Relaxed structures: P3121 BeF2(10-10) on C2/m ZnV2O6(001)

2 cells of BeF2(10-10) on 3 of ZnV2O6(001), with [1-21-3] along [1-30]; the film is strained by +2.9% and −0.2% in the plane and −0.5% along its normal. The learned potential PET-MAD placed the film on the substrate, for up to three pairs of terminations. DFT then relaxed up to 6 Å on each side of the interface, with the rest of the substrate held and the rest of the film rigid, and the same atoms of each slab alone.

The interface (30 Be, 60 F, 72 O, 24 V and 12 Zn atoms), relaxed in r2SCAN+rVV10:
198
Lattice="-5.2432 -4.6048 0 5.2432 -4.6048 0 0 0 57.6" pbc="T T F"
O -1.747 -5.767 6.84
O 1.748 -5.767 6.84
O 0.001 -1.162 6.84
V -3.491 -5.542 7.475
V 0.004 -5.542 7.475
V 3.5 -5.542 7.475
O -3.492 -3.983 7.966
O 0.004 -3.983 7.966
O 3.499 -3.983 7.966
O 0.005 -6.465 8.865
O -1.743 -1.86 8.865
O 1.752 -1.86 8.865
Zn -1.748 -7.542 9.61
Zn 1.747 -7.542 9.61
Zn -0.001 -2.937 9.61
O 0.002 -8.747 10.285
O -1.746 -4.143 10.285
O 1.75 -4.143 10.285
O -1.746 -6.601 11.318
O 1.749 -6.601 11.318
O 0.002 -1.996 11.318
V -1.745 -4.961 11.723
V 1.75 -4.961 11.723
V 0.002 -0.356 11.723
O -3.496 -4.724 12.251
O 0 -4.724 12.251
O 3.496 -4.724 12.251
O 0 -7.915 13.012
O -1.748 -3.311 13.012
O 1.748 -3.311 13.012
V -1.748 -7.66 13.526
V 1.748 -7.66 13.526
V 0 -3.055 13.526
O -1.748 -6.014 13.918
O 1.748 -6.014 13.918
O 0 -1.409 13.918
O -3.496 -3.878 14.981
O 0 -3.878 14.981
O 3.496 -3.878 14.981
Zn -1.748 -5.056 15.629
Zn 1.748 -5.056 15.629
Zn 0 -0.451 15.629
O 0 -6.233 16.276
O -1.748 -1.628 16.276
O 1.748 -1.628 16.276
O 0 -8.702 17.339
O -1.748 -4.098 17.339
O 1.748 -4.098 17.339
V 0 -7.056 17.731
V -1.748 -2.451 17.731
V 1.748 -2.451 17.731
O -1.748 -6.801 18.246
O 1.748 -6.801 18.246
O 0 -2.196 18.246
O -3.496 -5.387 19.006
O 0 -5.387 19.006
O 3.496 -5.387 19.006
V -1.748 -5.132 19.52
V 1.748 -5.132 19.52
V 0 -0.527 19.52
O 0 -8.091 19.913
O -1.748 -3.486 19.913
O 1.748 -3.486 19.913
O -1.748 -5.955 20.976
O 1.748 -5.955 20.976
O 0 -1.35 20.976
Zn 0 -7.133 21.623
Zn -1.748 -2.528 21.623
Zn 1.748 -2.528 21.623
O -3.495 -3.705 22.27
O 0 -3.705 22.27
O 3.496 -3.705 22.27
O 0 -6.174 23.333
O -1.748 -1.57 23.333
O 1.748 -1.57 23.333
V -3.496 -4.528 23.725
V 0 -4.528 23.725
V 3.496 -4.528 23.725
O 0 -8.878 24.24
O -1.748 -4.273 24.24
O 1.748 -4.273 24.24
O -1.755 -7.451 24.954
O 0.017 -2.885 25.028
O 1.743 -7.516 25.078
V -0.014 -7.222 25.543
V 1.768 -2.624 25.502
V -1.746 -2.661 25.586
O -3.477 -5.591 25.927
O -0.012 -5.582 25.952
O 3.479 -5.628 25.951
O -0.169 -8.026 26.966
O -1.65 -3.494 27.014
O 1.842 -3.415 26.98
Zn 0.143 -4.502 27.574
Zn -3.591 -5.013 27.739
Zn 3.509 -4.604 27.667
O 1.697 -5.747 28.265
O -0.129 -1.227 28.297
O -2.049 -5.867 28.849
O -3.719 -3.694 29.083
O 0.059 -3.749 29.351
O 3.646 -3.652 29.456
V 1.657 -6.765 29.587
V -0.338 -2.168 29.706
V -1.624 -6.774 30.151
O -2.015 -2.022 30.31
O 0.149 -6.52 30.643
O 0.632 -1.587 30.943
F -2.044 -5.09 31.345
F 2.883 -3.013 31.736
Be 0.761 -6.519 32.231
F 1.769 -5.342 32.219
F -3.661 -3.241 32.327
Be 0.495 -1.756 32.525
Be -2.734 -4.505 32.584
Be 2.072 -3.912 32.735
F 0.705 -3.24 32.907
F -0.838 -1.234 33.117
F -3.615 -5.596 33.224
F -0.3 -6.33 33.312
F -1.701 -4.219 33.705
F 2.921 -4.032 34.018
Be -0.846 -5.313 34.392
Be 4.052 -5.035 34.394
F 0.055 -8.873 34.897
F 0.357 -4.623 35.049
F -1.651 -6.098 35.461
F 3.529 -5.993 35.493
F 1.3 -2.45 36.034
F 1.281 -6.989 36.073
Be 0.692 -8.413 36.227
Be 0.77 -3.869 36.325
Be -2.787 -6.135 36.524
Be 2.438 -6.087 36.591
F -3.391 -4.723 36.699
F 1.912 -4.684 36.96
F -0.468 -8.432 37.248
F -0.468 -3.827 37.248
F -2.211 -6.658 37.882
F -2.211 -2.053 37.882
Be -1.035 -7.543 38.378
Be -1.035 -2.938 38.378
F 0.14 -6.656 38.871
F 0.14 -2.051 38.871
F -1.61 -3.818 39.511
F 3.633 -3.818 39.511
F -3.953 -4.71 40.004
F 1.29 -4.71 40.004
Be 0.707 -6.126 40.206
Be 0.707 -1.521 40.206
Be -2.789 -3.822 40.526
Be 2.454 -3.822 40.526
F 1.871 -7.011 40.73
F 1.871 -2.406 40.73
F -0.468 -6.13 41.222
F -0.468 -1.525 41.222
F -2.211 -4.356 41.855
F 3.032 -4.356 41.855
Be -1.035 -5.241 42.351
Be 4.208 -5.241 42.351
F 0.141 -8.958 42.844
F 0.14 -4.353 42.844
F -1.611 -6.121 43.484
F -1.61 -1.516 43.484
F 1.29 -7.013 43.977
F 1.29 -2.408 43.977
Be 0.707 -8.428 44.179
Be 0.707 -3.824 44.179
Be -2.789 -6.124 44.499
Be 2.454 -6.124 44.499
F -3.372 -4.709 44.703
F 1.871 -4.709 44.703
F -0.468 -8.432 45.195
F -0.468 -3.827 45.195
F -2.219 -6.666 45.83
F -2.219 -2.061 45.83
Be -1.039 -7.543 46.324
Be -1.038 -2.938 46.324
F 0.116 -6.649 46.837
F 0.116 -2.044 46.837
F -1.583 -3.824 47.471
F 3.66 -3.824 47.471
F -3.92 -4.705 47.862
F 1.323 -4.705 47.862
Be 0.752 -6.112 48.137
Be 0.752 -1.507 48.137
Be -2.801 -3.825 48.454
Be 2.442 -3.825 48.454
F 1.9 -7.008 48.63
F 1.9 -2.403 48.63
F -0.368 -5.99 49.212
F -0.368 -1.385 49.212
F -2.224 -4.398 49.777
F 3.019 -4.398 49.777
Be -0.782 -4.778 50.026
Be 4.462 -4.778 50.026
F 0.141 -8.599 50.739
F 0.141 -3.994 50.739

The strained slab of P3121 BeF2(10-10) alone (30 Be and 60 F atoms), relaxed in r2SCAN+rVV10:
90
Lattice="-5.2432 -4.6048 0 5.2432 -4.6048 0 0 0 33.6" pbc="T T F"
F -1.638 -3.768 7.207
F 3.543 -3.608 7.274
F -3.547 -5.555 7.547
F 1.77 -5.52 7.617
Be -2.733 -4.24 8.005
Be 2.489 -4.154 8.08
Be 0.728 -1.889 8.138
F 1.249 -7.885 8.205
Be 0.803 -6.495 8.152
F 1.177 -3.271 8.291
F -0.479 -1.469 8.9
F -0.391 -6.125 8.951
F -2.288 -4.545 9.51
F 2.959 -4.444 9.58
Be -1.066 -5.265 10.075
Be 4.165 -5.231 10.084
F 0.092 -8.975 10.612
F 0.059 -4.35 10.613
F -1.591 -6.175 11.222
F -1.6 -1.56 11.214
F 1.309 -7.046 11.71
F 1.307 -2.437 11.711
Be 0.704 -8.454 11.927
Be 0.696 -3.844 11.92
Be -2.771 -6.154 12.235
Be 2.469 -6.152 12.236
F -3.37 -4.741 12.426
F 1.862 -4.743 12.418
F -0.462 -8.427 12.955
F -0.462 -3.822 12.955
F -2.205 -6.653 13.588
F -2.205 -2.048 13.588
Be -1.029 -7.538 14.084
Be -1.029 -2.933 14.084
F 0.147 -6.651 14.577
F 0.147 -2.046 14.577
F -1.604 -3.813 15.217
F 3.639 -3.813 15.217
F -3.947 -4.705 15.71
F 1.297 -4.705 15.71
Be 0.714 -6.121 15.912
Be 0.714 -1.516 15.912
Be -2.783 -3.817 16.232
Be 2.461 -3.817 16.232
F 1.877 -7.006 16.436
F 1.877 -2.401 16.436
F -0.462 -6.125 16.928
F -0.462 -1.52 16.928
F -2.205 -4.351 17.561
F 3.039 -4.351 17.561
Be -1.029 -5.236 18.057
Be 4.214 -5.236 18.057
F 0.147 -8.953 18.55
F 0.147 -4.348 18.55
F -1.604 -6.116 19.191
F -1.604 -1.511 19.191
F 1.296 -7.008 19.684
F 1.297 -2.403 19.684
Be 0.714 -8.424 19.886
Be 0.714 -3.819 19.886
Be -2.783 -6.119 20.205
Be 2.461 -6.119 20.205
F -3.366 -4.704 20.41
F 1.877 -4.704 20.41
F -0.462 -8.427 20.901
F -0.462 -3.822 20.901
F -2.213 -6.661 21.537
F -2.213 -2.056 21.537
Be -1.032 -7.538 22.03
Be -1.032 -2.933 22.03
F 0.122 -6.644 22.544
F 0.122 -2.039 22.544
F -1.576 -3.819 23.178
F 3.667 -3.819 23.178
F -3.914 -4.7 23.568
F 1.329 -4.7 23.568
Be 0.759 -6.107 23.843
Be 0.758 -1.502 23.843
Be -2.795 -3.82 24.161
Be 2.448 -3.82 24.161
F 1.907 -7.003 24.336
F 1.907 -2.398 24.336
F -0.362 -5.985 24.919
F -0.362 -1.38 24.919
F -2.218 -4.393 25.483
F 3.026 -4.393 25.483
Be -0.775 -4.773 25.732
Be 4.468 -4.773 25.732
F 0.147 -8.594 26.446
F 0.147 -3.989 26.446

The interface (30 Be, 60 F, 72 O, 24 V and 12 Zn atoms), relaxed in r2SCAN+rVV10:
198
Lattice="-5.2432 -4.6048 0 5.2432 -4.6048 0 0 0 57.6" pbc="T T F"
O -1.747 -5.767 7.151
O 1.748 -5.767 7.151
O 0.001 -1.162 7.151
V -3.491 -5.542 7.786
V 0.004 -5.542 7.786
V 3.5 -5.542 7.786
O -3.492 -3.983 8.277
O 0.004 -3.983 8.277
O 3.499 -3.983 8.277
O 0.005 -6.465 9.176
O -1.743 -1.86 9.176
O 1.752 -1.86 9.176
Zn -1.748 -7.542 9.921
Zn 1.747 -7.542 9.921
Zn -0.001 -2.937 9.921
O 0.002 -8.747 10.597
O -1.746 -4.143 10.597
O 1.75 -4.143 10.597
O -1.746 -6.601 11.629
O 1.749 -6.601 11.629
O 0.002 -1.996 11.629
V -1.745 -4.961 12.034
V 1.75 -4.961 12.034
V 0.002 -0.356 12.034
O -3.496 -4.724 12.562
O 0 -4.724 12.562
O 3.496 -4.724 12.562
O 0 -7.915 13.323
O -1.748 -3.311 13.323
O 1.748 -3.311 13.323
V -1.748 -7.66 13.837
V 1.748 -7.66 13.837
V 0 -3.055 13.837
O -1.748 -6.014 14.23
O 1.748 -6.014 14.23
O 0 -1.409 14.23
O -3.496 -3.878 15.293
O 0 -3.878 15.293
O 3.496 -3.878 15.293
Zn -1.748 -5.056 15.94
Zn 1.748 -5.056 15.94
Zn 0 -0.451 15.94
O 0 -6.233 16.587
O -1.748 -1.628 16.587
O 1.748 -1.628 16.587
O 0 -8.702 17.65
O -1.748 -4.098 17.65
O 1.748 -4.098 17.65
V 0 -7.056 18.042
V -1.748 -2.451 18.042
V 1.748 -2.451 18.042
O -1.748 -6.801 18.557
O 1.748 -6.801 18.557
O 0 -2.196 18.557
O -3.496 -5.387 19.317
O 0 -5.387 19.317
O 3.496 -5.387 19.317
V -1.748 -5.132 19.831
V 1.748 -5.132 19.831
V 0 -0.527 19.831
O 0 -8.091 20.224
O -1.748 -3.486 20.224
O 1.748 -3.486 20.224
O -1.748 -5.955 21.287
O 1.748 -5.955 21.287
O 0 -1.35 21.287
Zn 0 -7.133 21.934
Zn -1.748 -2.528 21.934
Zn 1.748 -2.528 21.934
O -3.495 -3.705 22.581
O 0 -3.705 22.581
O 3.496 -3.705 22.581
O 0 -6.174 23.644
O -1.748 -1.57 23.644
O 1.748 -1.57 23.644
V -3.496 -4.528 24.036
V 0 -4.528 24.036
V 3.496 -4.528 24.036
O 0 -8.878 24.551
O -1.748 -4.273 24.551
O 1.748 -4.273 24.551
O -1.725 -7.432 25.242
O 1.726 -7.461 25.288
O -0.004 -2.932 25.455
V -0.008 -7.235 25.81
V -1.773 -2.596 25.851
V 1.793 -2.62 25.873
O 0.007 -5.587 26.207
O 3.49 -5.588 26.242
O -3.5 -5.585 26.27
O -0.078 -8.015 27.287
O -1.962 -3.432 27.301
O 2.053 -3.398 27.287
Zn -0.496 -4.705 27.777
Zn -3.724 -4.617 27.997
Zn 3.535 -4.559 28.09
O -0.109 -1.131 28.617
O -1.883 -5.82 28.734
O 2.128 -5.863 28.817
O 0.297 -3.823 29.197
O -3.663 -3.626 29.709
V 0.083 -2.309 29.844
O 3.539 -3.601 30.025
V 1.806 -6.669 30.181
V -1.712 -6.481 30.242
O 0.005 -6.309 30.564
O 1.544 -1.97 30.599
O -1.49 -2.489 30.758
F -2.049 -5.023 31.472
Be 3.393 -4.243 31.523
F 2.236 -5.24 31.562
Be -1.522 -3.624 31.9
F 4.755 -4.743 32.094
F -0.134 -3.98 32.494
F 3.076 -2.987 32.48
F -2.521 -3.08 32.957
F 0.938 -1.757 33.355
F 0.717 -6.257 33.541
Be 0.031 -0.527 33.513
Be 0.364 -4.764 33.738
Be 2.127 -2.671 33.705
Be 1.673 -7.374 34.049
F -4.41 -4.037 34.241
F 1.609 -4.021 34.246
F 4.026 -5.381 34.399
F -2.345 -6.614 34.84
F -0.754 -4.699 34.8
F 2.409 -6.995 35.36
Be -1.375 -5.79 35.691
Be -1.635 -1.461 35.721
F -0.304 -6.774 36.217
F -0.379 -2.231 36.214
F -2.115 -5.091 36.84
F 3.129 -5.091 36.84
F -4.457 -4.199 37.334
F 0.786 -4.199 37.334
Be 0.203 -7.388 37.535
Be 0.203 -2.783 37.535
Be -3.293 -5.087 37.855
Be 1.95 -5.087 37.855
F 1.367 -6.503 38.06
F 1.367 -1.898 38.06
F -0.972 -7.384 38.551
F -0.972 -2.779 38.551
F -2.715 -4.553 39.184
F 2.528 -4.553 39.184
Be -1.54 -3.668 39.681
Be 3.704 -3.668 39.681
F -0.364 -4.556 40.173
F 4.88 -4.556 40.173
F -2.115 -2.788 40.814
F 3.129 -2.788 40.814
F 0.786 -6.501 41.307
F 0.786 -1.896 41.307
Be 0.203 -5.085 41.509
Be 0.203 -0.48 41.509
Be 1.95 -7.389 41.828
Be 1.95 -2.784 41.828
F -3.876 -4.2 42.033
F 1.367 -4.2 42.033
F -0.972 -5.082 42.525
F 4.271 -5.082 42.525
F 2.528 -6.856 43.157
F 2.528 -2.251 43.157
Be -1.54 -5.97 43.654
Be -1.54 -1.366 43.654
F -0.364 -6.858 44.147
F -0.364 -2.253 44.147
F -2.115 -5.091 44.787
F 3.129 -5.091 44.787
F -4.457 -4.199 45.28
F 0.786 -4.199 45.28
Be 0.194 -7.387 45.487
Be 0.194 -2.782 45.487
Be -3.291 -5.089 45.801
Be 1.952 -5.089 45.801
F 1.355 -6.5 46.018
F 1.355 -1.895 46.018
F -0.989 -7.38 46.496
F -0.989 -2.775 46.496
F -2.69 -4.578 47.131
F 2.553 -4.578 47.131
Be -1.521 -3.686 47.633
Be 3.722 -3.686 47.633
F -0.314 -4.457 48.155
F 4.929 -4.457 48.155
F -2.168 -2.809 48.757
F 3.075 -2.809 48.757
F 0.854 -6.318 49.302
F 0.854 -1.713 49.302
Be 1.778 -7.445 49.484
Be 1.778 -2.84 49.484
Be 0.018 -5.001 49.619
Be 0.018 -0.396 49.619
F -4.035 -4.035 50.13
F 1.209 -4.035 50.13
F -1.158 -5.134 50.429
F 4.085 -5.134 50.429

The strained slab of P3121 BeF2(10-10) alone (30 Be and 60 F atoms), relaxed in r2SCAN+rVV10:
90
Lattice="-5.2432 -4.6048 0 5.2432 -4.6048 0 0 0 33.6" pbc="T T F"
F -2.722 -4.793 7.437
F 2.463 -4.983 7.694
Be -1.776 -4.065 8.171
Be 3.432 -4.137 8.256
F -0.351 -4.502 8.44
F 4.888 -4.493 8.453
F -2.163 -2.886 9.049
F 3.044 -2.884 9.023
F 0.757 -6.513 9.599
F 0.757 -1.899 9.592
Be 0.221 -5.084 9.756
Be 0.224 -0.471 9.767
Be 1.924 -7.392 10.083
Be 1.909 -2.789 10.089
F -3.88 -4.208 10.339
F 1.344 -4.203 10.353
F -0.997 -5.089 10.75
F 4.25 -5.079 10.758
F 2.537 -6.855 11.398
F 2.538 -2.254 11.394
Be -1.542 -5.968 11.901
Be -1.543 -1.364 11.904
F -0.364 -6.848 12.407
F -0.364 -2.242 12.405
F -2.116 -5.096 13.043
F 3.127 -5.096 13.043
F -4.458 -4.204 13.537
F 0.785 -4.204 13.537
Be 0.202 -7.393 13.738
Be 0.202 -2.788 13.738
Be -3.294 -5.092 14.058
Be 1.949 -5.092 14.058
F 1.366 -6.508 14.262
F 1.366 -1.903 14.262
F -0.974 -7.389 14.754
F -0.974 -2.784 14.754
F -2.716 -4.559 15.387
F 2.527 -4.559 15.387
Be -1.541 -3.673 15.883
Be 3.702 -3.673 15.883
F -0.365 -4.561 16.376
F 4.878 -4.561 16.376
F -2.116 -2.794 17.017
F 3.127 -2.794 17.017
F 0.785 -6.506 17.51
F 0.785 -1.902 17.51
Be 0.202 -5.09 17.711
Be 0.202 -0.486 17.711
Be 1.949 -7.394 18.031
Be 1.949 -2.79 18.031
F -3.877 -4.206 18.236
F 1.366 -4.206 18.236
F -0.973 -5.087 18.727
F 4.27 -5.087 18.727
F 2.527 -6.861 19.36
F 2.527 -2.256 19.36
Be -1.541 -5.976 19.857
Be -1.541 -1.371 19.857
F -0.365 -6.863 20.349
F -0.365 -2.258 20.349
F -2.116 -5.096 20.99
F 3.127 -5.096 20.99
F -4.458 -4.204 21.483
F 0.785 -4.204 21.483
Be 0.192 -7.392 21.69
Be 0.192 -2.788 21.69
Be -3.292 -5.094 22.004
Be 1.951 -5.094 22.004
F 1.354 -6.505 22.221
F 1.354 -1.9 22.221
F -0.991 -7.385 22.699
F -0.991 -2.78 22.699
F -2.692 -4.583 23.334
F 2.552 -4.583 23.334
Be -1.522 -3.691 23.836
Be 3.721 -3.691 23.836
F -0.315 -4.462 24.358
F 4.928 -4.462 24.358
F -2.169 -2.815 24.96
F 3.074 -2.815 24.96
F 0.853 -6.323 25.505
F 0.853 -1.718 25.505
Be 1.777 -7.45 25.687
Be 1.777 -2.845 25.687
Be 0.017 -5.006 25.822
Be 0.017 -0.401 25.822
F -4.036 -4.04 26.333
F 1.207 -4.04 26.333
F -1.16 -5.139 26.632
F 4.084 -5.139 26.632
